Relaxed structures from a DFT study of Ti on B's site in Al7BN8 (Cm)

They can include metastable forms and reference structures, such as a clean host or a free molecule. Learned potentials proposed many of the starting structures, and made any amorphous part.

A periodic cell (Al42B5N48Ti, charge +1), relaxed in r2SCAN:
96
Lattice="9.7657 0 0.0055 4.8829 -9.1373 0.0027 -0.0177 0 -10.5579" pbc="T T T"
Al 5.001 -6.083 -10.542
N 12.897 -6.095 -10.538
Al 9.883 -3.057 -10.54
N 8.014 -3.044 -10.54
N 3.119 -0.001 -10.521
Al 5.003 -0.001 -10.543
Al 7.361 -7.592 -9.726
N 10.388 -7.587 -9.667
Al 12.256 -7.589 -9.673
N 5.505 -1.552 -9.67
Al 7.373 -1.55 -9.675
Al 2.478 -1.548 -9.729
N 5.485 -7.635 -9.635
Al 2.485 -4.62 -9.647
N 10.371 -4.595 -9.625
N 5.488 -4.544 -9.629
Al 7.368 -4.52 -9.643
N 10.368 -1.504 -9.633
Al 4.88 -7.569 -7.881
Al 9.916 -7.562 -7.892
N 8.003 -7.502 -7.932
Al 4.945 -4.59 -7.858
Al 9.828 -4.549 -7.854
N 3.119 -1.635 -7.935
Al 5.033 -1.575 -7.895
Al 9.762 -1.571 -7.879
N 12.744 -7.496 -7.803
N 3.034 -4.749 -7.799
N 7.917 -4.39 -7.795
N 7.86 -1.642 -7.806
N 5.536 -6.104 -6.995
N 10.591 -6.068 -6.995
B 12.213 -6.092 -6.992
Al 7.372 -5.993 -6.979
Al 2.489 -3.145 -6.982
N 5.708 -3.072 -6.999
B 7.329 -3.045 -6.994
N 10.42 -3.036 -6.993
N 0.648 -0.003 -7.019
Ti 2.581 0 -7.013
N 5.44 -0.001 -6.991
Al 7.338 0 -6.976
N 12.752 -6.096 -5.399
N 7.869 -3.042 -5.402
Al 4.88 -6.094 -5.274
N 8.006 -6.096 -5.255
N 3.123 -3.043 -5.258
Al 9.763 -3.045 -5.272
Al 9.888 -6.085 -5.246
Al 5.005 -3.054 -5.25
Al 0.057 -0.002 -5.213
Al 4.949 -0.001 -5.196
N 7.958 -0.001 -5.243
N 3.046 0 -5.137
N 5.5 -4.6 -4.362
Al 7.381 -4.589 -4.362
Al 2.497 -4.549 -4.365
N 10.383 -4.539 -4.359
N 5.489 -7.596 -4.35
N 10.392 -7.613 -4.334
Al 12.263 -7.629 -4.344
Al 7.367 -7.533 -4.275
Al 2.484 -1.606 -4.279
N 5.509 -1.526 -4.338
Al 7.38 -1.51 -4.347
N 10.373 -1.544 -4.347
Al 4.958 -7.625 -2.563
Al 9.851 -7.593 -2.558
Al 4.964 -4.562 -2.584
Al 9.846 -4.578 -2.581
Al 4.969 -1.547 -2.562
Al 9.841 -1.515 -2.56
N 12.813 -7.743 -2.51
N 7.933 -7.465 -2.475
N 7.931 -4.689 -2.529
N 3.048 -4.45 -2.533
N 3.051 -1.675 -2.478
N 7.93 -1.396 -2.513
N 5.715 -6.088 -1.735
B 7.349 -6.07 -1.714
N 10.439 -6.08 -1.711
Al 12.276 -6.09 -1.703
B 2.466 -3.07 -1.718
N 5.556 -3.059 -1.714
N 10.598 -3.052 -1.733
Al 7.393 -3.05 -1.705
N 0.677 -0.001 -1.717
Al 2.514 -0.001 -1.702
N 5.712 -0.001 -1.739
B 7.347 -0.001 -1.723
N 7.873 -6.052 -0.145
N 2.99 -3.087 -0.148
N 7.882 -0.001 -0.13
Al 9.773 -6.079 -0.004
Al 4.89 -3.06 -0.007
Al 0.01 -0.001 -0.006

A periodic cell (Al42B5N48Ti, charge -1, atomic moments summing to 1.6 μB), relaxed in r2SCAN:
96
Lattice="9.7657 0 0.0055 4.8829 -9.1373 0.0027 -0.0177 0 -10.5579" pbc="T T T"
Al 0.004 -0.001 -10.555
Al 4.996 -6.076 -10.54
N 12.895 -6.09 -10.538
Al 9.88 -3.062 -10.536
N 8.013 -3.049 -10.541
N 3.108 -0.001 -10.517
Al 4.995 -0.001 -10.535
Al 7.361 -7.567 -9.712
N 10.415 -7.592 -9.683
Al 12.27 -7.59 -9.665
Al 2.48 -1.573 -9.715
N 5.532 -1.546 -9.686
Al 7.386 -1.55 -9.668
N 5.476 -7.625 -9.642
Al 2.483 -4.615 -9.639
N 10.365 -4.603 -9.624
N 5.483 -4.536 -9.626
Al 7.366 -4.525 -9.637
N 10.36 -1.513 -9.639
N 8.052 -7.318 -8.036
N 3.17 -1.821 -8.04
Al 4.901 -7.604 -7.854
Al 9.878 -7.544 -7.909
Al 4.931 -4.581 -7.851
Al 4.996 -1.593 -7.912
Al 9.783 -1.536 -7.851
N 12.737 -7.493 -7.803
N 3.024 -4.783 -7.794
Al 9.814 -4.557 -7.848
N 7.908 -4.357 -7.791
N 7.853 -1.647 -7.806
N 5.53 -6.09 -6.998
N 10.602 -6.072 -6.997
B 12.214 -6.103 -7.008
Al 7.372 -5.988 -7.001
Al 2.49 -3.151 -7.004
N 5.719 -3.066 -7
B 7.331 -3.037 -7.01
N 10.414 -3.049 -6.995
N 0.554 -0.001 -7.019
Ti 2.771 -0.001 -7.028
N 5.418 0.001 -6.993
Al 7.335 -0.002 -6.969
N 12.762 -6.101 -5.387
N 7.879 -3.038 -5.39
Al 4.885 -6.097 -5.278
N 8 -6.095 -5.255
Al 9.885 -6.095 -5.256
N 3.119 -3.045 -5.258
Al 5.003 -3.043 -5.258
Al 9.767 -3.042 -5.275
Al 0.083 0 -5.254
Al 4.907 -0.001 -5.172
N 7.956 -0.001 -5.229
N 3.081 -0.001 -4.935
Al 2.496 -4.555 -4.379
N 5.498 -4.594 -4.361
Al 7.379 -4.584 -4.376
N 10.381 -4.545 -4.359
N 5.478 -7.587 -4.338
Al 7.365 -7.552 -4.267
N 10.412 -7.604 -4.329
Al 12.271 -7.632 -4.343
Al 2.482 -1.588 -4.272
N 10.361 -1.551 -4.336
N 5.529 -1.534 -4.331
Al 7.389 -1.508 -4.345
Al 4.951 -7.623 -2.564
Al 9.839 -7.592 -2.568
Al 4.956 -4.561 -2.587
Al 9.838 -4.577 -2.584
Al 4.955 -1.547 -2.569
Al 9.836 -1.515 -2.562
N 12.807 -7.744 -2.498
N 7.922 -7.439 -2.454
N 7.924 -4.675 -2.542
N 3.042 -4.465 -2.545
N 3.038 -1.702 -2.459
N 7.927 -1.397 -2.5
N 5.702 -6.082 -1.736
B 7.355 -6.069 -1.71
N 10.432 -6.08 -1.712
Al 12.27 -6.091 -1.7
B 2.471 -3.072 -1.713
N 5.549 -3.058 -1.713
N 10.584 -3.056 -1.733
Al 7.387 -3.05 -1.703
N 0.675 0 -1.718
Al 2.515 -0.002 -1.705
N 5.699 0 -1.739
B 7.347 -0.002 -1.713
N 7.865 -6.039 -0.172
N 2.982 -3.102 -0.175
N 7.894 -0.002 -0.134
Al 9.764 -6.091 0.001
Al 4.881 -3.048 -0.001

A periodic cell (Al42B5N48Ti, atomic moments summing to 0.9 μB), relaxed in r2SCAN:
96
Lattice="9.7657 0 0.0055 4.8829 -9.1373 0.0027 -0.0177 0 -10.5579" pbc="T T T"
Al 4.998 -6.082 -10.543
N 12.896 -6.093 -10.538
Al 9.883 -3.056 -10.538
N 8.015 -3.046 -10.54
N 3.115 -0.003 -10.504
Al 5.001 0 -10.541
Al 7.361 -7.574 -9.719
N 10.398 -7.588 -9.674
Al 12.261 -7.589 -9.672
Al 2.482 -1.566 -9.706
Al 7.379 -1.551 -9.673
N 5.517 -1.549 -9.678
N 5.48 -7.629 -9.637
Al 2.483 -4.619 -9.644
N 10.367 -4.597 -9.625
N 5.484 -4.541 -9.628
Al 7.366 -4.52 -9.643
N 10.366 -1.508 -9.631
N 8.02 -7.415 -7.973
N 3.146 -1.724 -7.963
Al 4.879 -7.59 -7.866
Al 9.9 -7.544 -7.902
Al 4.935 -4.589 -7.855
Al 9.819 -4.546 -7.851
Al 5.018 -1.595 -7.905
Al 9.769 -1.542 -7.86
N 12.729 -7.497 -7.804
N 3.025 -4.767 -7.795
N 7.91 -4.373 -7.794
N 7.849 -1.644 -7.807
Ti 7.566 -9.121 -7.064
N 5.473 -9.131 -7.028
N 5.532 -6.097 -6.998
N 10.595 -6.064 -6.997
B 12.212 -6.094 -7.001
Al 7.371 -5.986 -6.986
Al 2.488 -3.15 -6.989
N 5.715 -3.074 -7
B 7.331 -3.046 -7.004
N 10.415 -3.039 -6.993
N 5.408 0 -6.994
Al 7.331 -0.003 -6.971
N 12.756 -6.097 -5.392
N 7.873 -3.044 -5.394
Al 4.882 -6.1 -5.276
N 8.005 -6.098 -5.254
Al 5.008 -3.052 -5.252
N 3.124 -3.046 -5.255
Al 9.765 -3.039 -5.272
Al 4.958 -9.136 -5.247
Al 9.889 -6.088 -5.249
Al 4.925 -0.001 -5.176
N 7.955 -0.001 -5.237
N 3.071 -0.01 -5.049
Al 2.498 -4.551 -4.368
N 5.501 -4.601 -4.361
Al 7.381 -4.591 -4.366
N 10.383 -4.539 -4.359
N 5.487 -7.595 -4.345
Al 7.372 -7.56 -4.281
N 10.405 -7.608 -4.331
Al 12.27 -7.631 -4.344
Al 2.485 -1.589 -4.28
N 5.523 -1.531 -4.333
Al 7.387 -1.509 -4.347
N 10.366 -1.543 -4.343
Al 4.955 -7.626 -2.566
Al 9.846 -7.59 -2.563
Al 4.962 -4.565 -2.585
Al 9.844 -4.573 -2.583
Al 4.963 -1.549 -2.565
Al 9.839 -1.513 -2.563
N 12.81 -7.747 -2.503
N 7.928 -7.457 -2.465
N 7.93 -4.682 -2.534
N 3.048 -4.459 -2.536
N 3.044 -1.687 -2.466
N 7.929 -1.395 -2.506
N 5.71 -6.088 -1.736
B 7.356 -6.076 -1.713
N 10.436 -6.077 -1.712
Al 12.274 -6.091 -1.703
B 2.473 -3.066 -1.712
N 5.554 -3.061 -1.714
N 10.592 -3.05 -1.732
Al 7.391 -3.05 -1.705
N 0.677 0 -1.715
Al 2.516 -0.004 -1.694
N 5.705 0 -1.74
B 7.349 -0.002 -1.718
N 7.87 -6.047 -0.158
N 2.987 -3.093 -0.157
N 7.889 -0.002 -0.129
Al 9.77 -6.083 -0.004
Al 4.887 -3.055 -0.006
Al 0.018 -0.002 0

A periodic cell (Al105B14N120Ti, charge +1), relaxed in r2SCAN:
240
Lattice="9.7746 -9.1373 5.2844 -9.7746 -9.1373 -5.2844 4.8652 -9.1373 -10.5552" pbc="T T T"
N -1.778 -19.905 -13.21
Al -4.889 -16.695 -13.163
N -1.778 -16.645 -13.21
Al 0.054 -22.878 -13.136
Al 0.054 -13.671 -13.136
N 0.817 -21.35 -12.279
Ti -2.308 -18.275 -12.295
N 0.548 -18.275 -12.268
N -4.242 -15.224 -12.276
N 0.817 -15.199 -12.279
Al -2.405 -15.123 -12.261
N 2.969 -21.328 -10.672
N 2.969 -15.221 -10.672
N -1.923 -12.178 -10.68
Al 4.865 -21.322 -10.551
Al -4.911 -15.228 -10.556
Al 4.865 -15.227 -10.55
Al -0.025 -12.177 -10.555
Al 4.859 -9.137 -10.554
N 3.117 -24.368 -10.53
Al 0.117 -21.331 -10.525
Al 0.055 -18.275 -10.47
N 3.091 -18.274 -10.532
N -1.768 -15.232 -10.534
Al 0.117 -15.218 -10.524
N 3.117 -12.181 -10.53
N -1.846 -18.275 -10.419
Al 2.462 -10.692 -9.651
N 5.487 -25.909 -9.635
Al 2.475 -22.88 -9.639
N 5.485 -22.82 -9.631
N 0.621 -19.798 -9.612
Al 2.499 -19.78 -9.628
N 5.47 -19.82 -9.632
N 0.621 -16.752 -9.612
Al 2.499 -16.769 -9.628
N -4.287 -16.727 -9.63
Al -2.41 -16.67 -9.553
N 5.47 -16.729 -9.632
N -4.281 -13.736 -9.642
Al -2.401 -13.725 -9.637
N 0.594 -13.672 -9.63
Al 2.476 -13.669 -9.639
N 5.485 -13.73 -9.631
N 0.589 -10.683 -9.635
N 5.487 -10.641 -9.635
Al 4.937 -22.842 -7.855
Al -4.823 -13.699 -7.864
Al 4.937 -13.708 -7.855
Al -4.819 -10.674 -7.866
Al 4.886 -10.717 -7.879
Al 0.058 -10.647 -7.856
N 3.024 -22.969 -7.797
N 7.912 -22.662 -7.798
N 7.906 -19.911 -7.797
Al 0.07 -19.817 -7.833
Al 4.943 -19.783 -7.849
Al 9.824 -19.802 -7.85
N 3.029 -19.673 -7.789
N 3.029 -16.876 -7.789
Al 4.943 -16.767 -7.849
Al 0.07 -16.733 -7.833
Al 9.824 -16.748 -7.85
N -1.851 -16.608 -7.751
N 7.906 -16.639 -7.797
N 7.912 -13.887 -7.798
N -1.856 -13.833 -7.795
Al 0.06 -13.716 -7.85
N 3.024 -13.581 -7.796
N -6.737 -10.79 -7.807
N 3 -10.795 -7.804
N -1.858 -10.535 -7.801
N 3 -7.479 -7.804
N 0.652 -21.329 -6.98
Al 2.491 -21.323 -6.973
N 5.694 -21.315 -7.011
B 7.326 -21.295 -6.999
N 10.417 -21.309 -6.983
N 0.811 -18.275 -7.007
B 2.444 -18.275 -6.988
N 5.529 -18.275 -6.987
Al 7.368 -18.275 -6.975
N 10.579 -18.275 -7.005
B 7.327 -15.254 -6.999
N -4.072 -15.229 -7.011
B -2.438 -15.224 -6.973
N 0.652 -15.221 -6.98
Al 2.491 -15.227 -6.973
N 5.694 -15.235 -7.011
N 10.417 -15.241 -6.984
Al 7.37 -12.29 -6.977
B -7.32 -12.202 -7.02
N -4.231 -12.188 -7.007
Al -2.392 -12.183 -6.986
N 0.805 -12.183 -7.01
B 2.428 -12.186 -6.996
N 5.533 -12.188 -6.992
N -4.071 -9.137 -7.027
B -2.438 -9.137 -7.007
N 0.648 -9.137 -6.993
Al 2.485 -9.138 -6.979
N 5.534 -9.137 -7.013
N 2.969 -18.275 -5.395
N 12.737 -18.275 -5.385
N -1.915 -15.224 -5.383
N 7.852 -15.234 -5.396
N -6.786 -12.214 -5.443
N 2.966 -12.176 -5.4
N -1.904 -9.137 -5.41
N 2.966 -6.098 -5.4
N 3.13 -21.324 -5.251
Al 5.005 -21.319 -5.252
Al 4.869 -18.275 -5.273
N 8.006 -18.275 -5.251
Al 9.878 -18.275 -5.252
Al -0.014 -15.227 -5.267
N 3.13 -15.225 -5.251
Al 5.005 -15.229 -5.253
Al 9.75 -15.236 -5.271
Al -4.885 -12.194 -5.295
N -1.756 -12.191 -5.259
Al 0.117 -12.188 -5.255
Al 4.864 -12.184 -5.272
N -6.636 -9.138 -5.257
Al -4.748 -9.138 -5.272
Al -0.01 -9.137 -5.279
Al 0.117 -6.087 -5.255
Al 0.121 -18.275 -5.246
N 8.007 -12.18 -5.249
N 3.089 -9.137 -5.238
Al 4.943 -9.137 -5.204
Al -7.278 -10.683 -4.459
Al -7.278 -7.592 -4.458
N 0.608 -19.825 -4.354
Al 2.489 -19.832 -4.366
N 5.489 -19.772 -4.357
Al 7.369 -19.763 -4.36
Al -2.396 -16.784 -4.356
N 5.489 -16.777 -4.357
Al 7.369 -16.787 -4.36
N 0.608 -16.725 -4.353
Al 2.489 -16.717 -4.366
N 10.364 -16.729 -4.351
Al 12.236 -16.72 -4.367
N -4.281 -13.682 -4.357
Al -2.397 -13.673 -4.36
N 0.607 -13.73 -4.354
Al 2.486 -13.735 -4.369
N 5.493 -13.676 -4.357
Al 7.373 -13.687 -4.354
N -4.249 -10.689 -4.39
Al -2.373 -10.691 -4.387
N 0.586 -10.638 -4.35
Al 2.463 -10.633 -4.355
N -4.249 -7.586 -4.39
Al -2.373 -7.583 -4.388
N 0.586 -7.637 -4.35
Al 2.463 -7.641 -4.355
N 0.607 -4.545 -4.354
Al 2.485 -4.54 -4.369
N 10.368 -13.74 -4.345
N 5.488 -10.685 -4.345
Al 7.364 -10.742 -4.269
Al 0.072 -16.763 -2.576
Al 9.833 -16.765 -2.571
Al 4.955 -16.737 -2.582
Al 0.071 -13.693 -2.579
Al 4.952 -13.712 -2.579
Al 9.834 -13.697 -2.566
Al -4.726 -10.717 -2.617
Al 0.052 -10.669 -2.572
Al 4.94 -10.65 -2.561
Al -4.726 -7.558 -2.617
Al 0.052 -7.606 -2.572
Al 4.94 -7.623 -2.561
Al 0.07 -4.582 -2.579
N -1.844 -16.879 -2.515
N 7.917 -16.877 -2.517
N 3.037 -16.622 -2.522
N 3.034 -13.82 -2.531
N -1.845 -13.581 -2.517
N 7.918 -13.579 -2.511
N -1.877 -10.781 -2.518
N 7.924 -10.805 -2.467
N 3.027 -10.532 -2.519
N 3.027 -7.742 -2.519
N -1.877 -7.494 -2.518
N -1.845 -4.693 -2.516
N 3.034 -4.455 -2.531
N 0.663 -18.275 -1.71
Al 2.504 -18.275 -1.716
Al -2.383 -15.233 -1.702
N 0.822 -15.225 -1.738
B 2.455 -15.21 -1.736
N 5.543 -15.224 -1.722
Al 7.382 -15.229 -1.701
N 10.58 -15.229 -1.726
B 12.203 -15.226 -1.712
B -2.424 -12.205 -1.707
N 0.65 -12.179 -1.714
Al 2.491 -12.179 -1.704
N 5.702 -12.183 -1.726
B 7.336 -12.188 -1.688
Al -2.416 -9.137 -1.7
N 0.806 -9.137 -1.733
B 2.441 -9.137 -1.714
N 5.539 -9.137 -1.709
Al 7.381 -9.137 -1.675
B -2.425 -6.069 -1.707
N 0.65 -6.096 -1.714
Al 2.492 -6.096 -1.704
N 0.822 -3.05 -1.739
Al -2.383 -3.041 -1.702
N 2.988 -15.198 -0.159
N 7.859 -12.188 -0.098
N 2.974 -9.137 -0.122
Al 0.124 -15.22 0.015
Al 4.89 -15.218 -0.01
N 8.019 -15.22 0.025
N 3.133 -12.171 0.02
Al 5.01 -12.179 0.029
Al 9.76 -12.186 0.018
Al 0.116 -9.137 0.023
Al 4.875 -9.137 0.01
N 8.019 -9.137 0.043
N 3.133 -6.104 0.02
Al 5.01 -6.096 0.029
Al 0.124 -3.054 0.014
Al 2.5 -13.658 0.907
N 5.494 -13.73 0.928
Al 7.378 -13.739 0.925
Al 2.49 -10.685 0.914
N 5.497 -10.633 0.928
Al 7.378 -10.628 0.928
Al 2.49 -7.59 0.914
N 5.497 -7.642 0.928
Al 2.5 -4.618 0.907
Al 9.847 -10.649 2.708
N 7.93 -10.533 2.769
B 7.343 -9.137 3.567

A periodic cell (Al105B14N120Ti, charge -1, atomic moments summing to 1.6 μB), relaxed in r2SCAN:
240
Lattice="9.7746 -9.1373 5.2844 -9.7746 -9.1373 -5.2844 4.8652 -9.1373 -10.5552" pbc="T T T"
Al -4.903 -18.275 -15.827
N -1.723 -20.102 -13.32
N -1.723 -16.448 -13.32
Al 0.045 -22.867 -13.125
Al -4.864 -16.724 -13.144
Al 0.044 -13.683 -13.125
N 0.843 -21.352 -12.274
Ti -2.154 -18.275 -12.315
N 0.508 -18.275 -12.273
N -4.247 -15.213 -12.275
N 0.842 -15.198 -12.275
Al -2.405 -15.114 -12.277
N 2.984 -21.327 -10.67
N 2.984 -15.222 -10.67
N -1.918 -12.175 -10.67
Al -4.905 -15.232 -10.56
Al -0.022 -12.18 -10.551
N 3.117 -24.36 -10.533
Al 0.109 -21.315 -10.532
Al 4.873 -21.324 -10.548
Al 0.001 -18.274 -10.45
N 3.093 -18.275 -10.54
N -1.773 -15.234 -10.533
Al 0.11 -15.234 -10.532
Al 4.873 -15.226 -10.548
N 3.117 -12.189 -10.533
N -1.825 -18.275 -10.218
N 5.482 -25.902 -9.643
Al 2.477 -22.872 -9.641
N 5.492 -22.819 -9.631
N 0.637 -19.802 -9.61
Al 2.498 -19.779 -9.634
N 5.473 -19.817 -9.631
Al 2.498 -16.771 -9.634
N -4.302 -16.719 -9.621
N 0.637 -16.747 -9.61
N 5.473 -16.732 -9.631
N -4.281 -13.732 -9.641
Al -2.4 -13.731 -9.639
N 0.596 -13.68 -9.634
Al 2.477 -13.677 -9.641
N 5.492 -13.731 -9.632
N 0.597 -10.684 -9.637
Al 2.473 -10.7 -9.644
N 5.482 -10.648 -9.643
Al -2.418 -16.684 -9.54
Al 4.937 -22.846 -7.856
Al -4.816 -13.699 -7.863
Al 0.061 -13.717 -7.853
Al 4.937 -13.704 -7.857
Al -4.814 -10.67 -7.863
Al 4.911 -10.689 -7.86
Al 0.077 -10.646 -7.854
N 3.023 -22.957 -7.802
N 7.903 -22.614 -7.779
N 7.909 -19.898 -7.796
Al 0.061 -19.822 -7.843
Al 4.943 -19.782 -7.848
Al 9.825 -19.802 -7.846
N 3.031 -19.669 -7.79
N 3.031 -16.881 -7.79
Al 4.943 -16.768 -7.848
Al 0.061 -16.728 -7.843
N 7.909 -16.652 -7.796
Al 9.824 -16.748 -7.846
N 7.903 -13.936 -7.779
N -1.851 -13.826 -7.795
N 3.023 -13.593 -7.803
N -6.731 -10.783 -7.813
N 2.995 -10.825 -7.805
N -1.844 -10.532 -7.798
N 2.995 -7.45 -7.805
N -1.86 -16.574 -7.719
N 0.652 -21.328 -6.977
Al 2.492 -21.319 -6.976
N 5.689 -21.309 -7.013
B 7.336 -21.301 -7.012
N 10.419 -21.311 -6.983
N 0.804 -18.275 -7.01
B 2.444 -18.275 -6.996
N 5.532 -18.275 -6.984
Al 7.371 -18.275 -6.969
N 10.584 -18.275 -7.003
N -4.076 -15.227 -7.002
B -2.43 -15.238 -6.967
N 0.652 -15.223 -6.977
Al 2.491 -15.231 -6.976
N 5.689 -15.24 -7.013
B 7.336 -15.249 -7.013
N 10.419 -15.239 -6.983
Al 7.37 -12.298 -6.994
B -7.309 -12.213 -7.012
N -4.224 -12.186 -7.007
Al -2.384 -12.182 -6.983
N 0.805 -12.188 -7.01
B 2.434 -12.175 -7.008
N 5.528 -12.199 -6.991
N -4.062 -9.137 -7.022
B -2.422 -9.137 -7.003
N 0.683 -9.137 -6.997
Al 2.542 -9.138 -6.977
N 5.412 -9.137 -7.016
N -6.786 -12.223 -5.486
N 2.97 -18.274 -5.398
N 12.741 -18.275 -5.382
N -1.915 -15.217 -5.365
N 7.856 -15.237 -5.386
N 2.967 -12.178 -5.399
N -1.871 -9.137 -5.418
N 2.967 -6.096 -5.399
N 3.133 -21.321 -5.253
Al 5.011 -21.319 -5.254
Al 4.872 -18.275 -5.27
Al -0.014 -15.224 -5.264
N 3.133 -15.229 -5.253
Al 5.011 -15.23 -5.254
Al 9.752 -15.231 -5.267
Al -4.885 -12.179 -5.291
N -1.745 -12.191 -5.257
Al 0.126 -12.188 -5.254
Al 4.869 -12.18 -5.277
Al -4.745 -9.138 -5.258
Al 0.02 -9.137 -5.285
Al 0.126 -6.086 -5.255
Al 0.121 -18.275 -5.247
N 8.011 -18.275 -5.246
Al 9.886 -18.275 -5.248
N 8.001 -12.178 -5.249
N -6.636 -9.138 -5.247
N 3.082 -9.137 -5.215
Al 4.963 -9.137 -5.238
Al -7.276 -7.569 -4.45
N 0.609 -19.824 -4.353
Al 2.492 -19.83 -4.364
N 5.496 -19.771 -4.355
Al 7.377 -19.764 -4.355
Al -2.394 -16.781 -4.352
N 5.496 -16.778 -4.355
Al 7.378 -16.785 -4.355
N 0.609 -16.726 -4.353
Al 2.492 -16.719 -4.364
N 10.371 -16.728 -4.353
Al 12.248 -16.712 -4.359
N -4.289 -13.675 -4.35
Al -2.401 -13.663 -4.353
N 0.615 -13.731 -4.353
Al 2.494 -13.732 -4.374
N 5.493 -13.679 -4.357
Al 7.374 -13.681 -4.355
N 10.37 -13.731 -4.35
Al -7.276 -10.706 -4.449
N -4.213 -10.685 -4.403
Al -2.356 -10.683 -4.388
Al 2.475 -10.633 -4.35
N -4.214 -7.59 -4.403
Al -2.357 -7.591 -4.388
N 0.615 -4.545 -4.353
Al 2.493 -4.542 -4.374
N 5.473 -10.693 -4.337
Al 7.357 -10.728 -4.255
N 0.594 -10.641 -4.345
N 0.594 -7.633 -4.346
Al 2.475 -7.641 -4.35
Al 0.078 -16.762 -2.573
Al 9.851 -16.767 -2.569
Al 4.96 -16.74 -2.578
Al 0.074 -13.691 -2.58
Al 4.958 -13.712 -2.579
Al 9.836 -13.695 -2.569
Al -4.76 -10.739 -2.636
Al 0.053 -10.666 -2.569
Al 4.94 -10.649 -2.563
Al 0.053 -7.609 -2.569
Al 4.94 -7.624 -2.563
Al -4.761 -7.537 -2.636
Al 0.074 -4.584 -2.58
N -1.841 -16.878 -2.512
N 7.93 -16.879 -2.513
N 3.043 -16.629 -2.528
N 3.039 -13.811 -2.539
N -1.839 -13.582 -2.517
N 7.923 -13.586 -2.511
N -1.869 -10.772 -2.517
N 3.027 -10.531 -2.507
N 3.027 -7.743 -2.507
N -1.869 -7.503 -2.517
N -1.839 -4.693 -2.517
N 3.039 -4.464 -2.539
N 7.915 -10.838 -2.435
N 0.665 -18.275 -1.71
Al 2.508 -18.275 -1.704
Al -2.381 -15.229 -1.702
N 0.82 -15.22 -1.742
B 2.465 -15.199 -1.728
N 5.55 -15.225 -1.723
Al 7.391 -15.23 -1.699
N 10.579 -15.225 -1.726
B 12.208 -15.238 -1.724
B -2.425 -12.206 -1.702
N 0.655 -12.178 -1.713
Al 2.497 -12.178 -1.701
N 5.698 -12.184 -1.718
B 7.344 -12.174 -1.683
Al -2.456 -9.137 -1.701
N 0.814 -9.137 -1.73
B 2.447 -9.137 -1.711
N 5.542 -9.137 -1.706
Al 7.383 -9.137 -1.684
B -2.425 -6.069 -1.702
N 0.655 -6.096 -1.713
Al 2.496 -6.096 -1.701
N 0.82 -3.055 -1.743
Al -2.381 -3.045 -1.702
N 2.988 -15.189 -0.202
N 7.86 -12.195 -0.081
N 2.98 -9.137 -0.115
Al 0.126 -15.221 0.017
Al 4.889 -15.234 -0.007
N 8.029 -15.22 0.027
N 3.131 -12.174 0.027
Al 5.009 -12.183 0.033
Al 9.76 -12.188 0.02
Al 0.113 -9.137 0.019
Al 4.881 -9.137 0.011
N 8.018 -9.137 0.045
N 3.131 -6.101 0.027
Al 5.009 -6.092 0.033
Al 0.127 -3.054 0.017
Al 2.507 -13.67 0.916
N 5.485 -13.737 0.934
Al 7.373 -13.748 0.931
Al 2.493 -10.684 0.918
N 5.499 -10.634 0.932
Al 7.381 -10.631 0.932
Al 2.492 -7.591 0.918
N 5.499 -7.64 0.932
Al 2.507 -4.605 0.915
Al 9.852 -10.65 2.712
N 7.934 -10.534 2.772
B 7.35 -9.137 3.576
